Relaxed structures: YLuTa2O8

In YLuTa2O8, every Lu atom was replaced by Al, Sc, Ti or La. Each began in the structure of YLuTa2O8, and the atoms and the lattice relaxed within its symmetry.

YLuTa2O8 (I-4), unstable to distortion according to a learned potential, relaxed in HSE06 (VASP):
{"group": "I-4", "cell": {"a": 5.173, "c": 10.891}, "sites": [["Lu", "2a", 0, 0, 0], ["O", "8g", 0.1796, 0.7495, 0.8415], ["O", "8g", 0.1826, 0.2489, 0.4096], ["Ta", "2b", 0, 0, 0.5], ["Ta", "2d", 0, 0.5, 0.75], ["Y", "2c", 0, 0.5, 0.25]]}

YAlTa2O8 (I-4), unstable to distortion according to a learned potential, relaxed in PBEsol (VASP):
{"group": "I-4", "cell": {"a": 4.97, "c": 10.383}, "sites": [["Al", "2a", 0, 0, 0], ["O", "8g", 0.1702, 0.2192, 0.6577], ["O", "8g", 0.213, 0.7565, 0.0806], ["Ta", "2b", 0, 0, 0.5], ["Ta", "2d", 0, 0.5, 0.75], ["Y", "2c", 0, 0.5, 0.25]]}

YScTa2O8 (I-4), unstable to distortion according to a learned potential, relaxed in HSE06 (VASP):
{"group": "I-4", "cell": {"a": 5.099, "c": 10.689}, "sites": [["O", "8g", 0.183, 0.7514, 0.8447], ["O", "8g", 0.1955, 0.2504, 0.4103], ["Sc", "2a", 0, 0, 0], ["Ta", "2b", 0, 0, 0.5], ["Ta", "2d", 0, 0.5, 0.75], ["Y", "2c", 0, 0.5, 0.25]]}

YScTa2O8 (I-4), unstable to distortion according to a learned potential, relaxed in PBEsol (VASP):
{"group": "I-4", "cell": {"a": 5.083, "c": 10.6}, "sites": [["O", "8g", 0.1876, 0.7505, 0.8468], ["O", "8g", 0.2004, 0.2496, 0.4084], ["Sc", "2a", 0, 0, 0], ["Ta", "2b", 0, 0, 0.5], ["Ta", "2d", 0, 0.5, 0.75], ["Y", "2c", 0, 0.5, 0.25]]}

YScTa2O8 (I-4), unstable to distortion according to a learned potential, relaxed in r2SCAN (VASP):
{"group": "I-4", "cell": {"a": 5.109, "c": 10.714}, "sites": [["O", "8g", 0.1833, 0.7516, 0.845], ["O", "8g", 0.1961, 0.2507, 0.4102], ["Sc", "2a", 0, 0, 0], ["Ta", "2b", 0, 0, 0.5], ["Ta", "2d", 0, 0.5, 0.75], ["Y", "2c", 0, 0.5, 0.25]]}

YTiTa2O8 (I-4), spin-polarized, unstable to distortion according to a learned potential, relaxed in PBEsol (VASP):
{"group": "I-4", "cell": {"a": 5.062, "c": 10.437}, "sites": [["O", "8g", 0.179, 0.7593, 0.8499], ["O", "8g", 0.2026, 0.2457, 0.4056], ["Ta", "2b", 0, 0, 0.5], ["Ta", "2d", 0, 0.5, 0.75], ["Ti", "2a", 0, 0, 0], ["Y", "2c", 0, 0.5, 0.25]]}

YTiTa2O8 (I-4), spin-polarized, unstable to distortion according to a learned potential, relaxed in r2SCAN (VASP):
{"group": "I-4", "cell": {"a": 5.091, "c": 10.559}, "sites": [["O", "8g", 0.1749, 0.7597, 0.8477], ["O", "8g", 0.1971, 0.2472, 0.4074], ["Ta", "2b", 0, 0, 0.5], ["Ta", "2d", 0, 0.5, 0.75], ["Ti", "2a", 0, 0, 0], ["Y", "2c", 0, 0.5, 0.25]]}

LaYTa2O8 (I-4), unstable to distortion according to a learned potential, relaxed in PBEsol (VASP):
{"group": "I-4", "cell": {"a": 5.28, "c": 11.145}, "sites": [["La", "2a", 0, 0, 0], ["O", "8g", 0.1668, 0.2467, 0.4069], ["O", "8g", 0.1835, 0.7427, 0.8377], ["Ta", "2b", 0, 0, 0.5], ["Ta", "2d", 0, 0.5, 0.75], ["Y", "2c", 0, 0.5, 0.25]]}

LaYTa2O8 (I-4), unstable to distortion according to a learned potential, relaxed in r2SCAN (VASP):
{"group": "I-4", "cell": {"a": 5.31, "c": 11.269}, "sites": [["La", "2a", 0, 0, 0], ["O", "8g", 0.1628, 0.2473, 0.4084], ["O", "8g", 0.1796, 0.7436, 0.8361], ["Ta", "2b", 0, 0, 0.5], ["Ta", "2d", 0, 0.5, 0.75], ["Y", "2c", 0, 0.5, 0.25]]}

YScTa2O8 (I-4), held on the lattice of YLuTa2O8, relaxed in HSE06 (VASP):
{"group": "I-4", "cell": {"a": 5.173, "c": 10.891}, "sites": [["O", "8g", 0.1756, 0.7536, 0.842], ["O", "8g", 0.1881, 0.2523, 0.4127], ["Sc", "2a", 0, 0, 0], ["Ta", "2b", 0, 0, 0.5], ["Ta", "2d", 0, 0.5, 0.75], ["Y", "2c", 0, 0.5, 0.25]]}

YScTa2O8 (I-4), held on the lattice of YLuTa2O8, relaxed in PBEsol (VASP):
{"group": "I-4", "cell": {"a": 5.151, "c": 10.782}, "sites": [["O", "8g", 0.1802, 0.7531, 0.8442], ["O", "8g", 0.193, 0.2516, 0.4107], ["Sc", "2a", 0, 0, 0], ["Ta", "2b", 0, 0, 0.5], ["Ta", "2d", 0, 0.5, 0.75], ["Y", "2c", 0, 0.5, 0.25]]}

YScTa2O8 (I-4), held on the lattice of YLuTa2O8, relaxed in r2SCAN (VASP):
{"group": "I-4", "cell": {"a": 5.175, "c": 10.885}, "sites": [["O", "8g", 0.1769, 0.7536, 0.8427], ["O", "8g", 0.1896, 0.2524, 0.4122], ["Sc", "2a", 0, 0, 0], ["Ta", "2b", 0, 0, 0.5], ["Ta", "2d", 0, 0.5, 0.75], ["Y", "2c", 0, 0.5, 0.25]]}
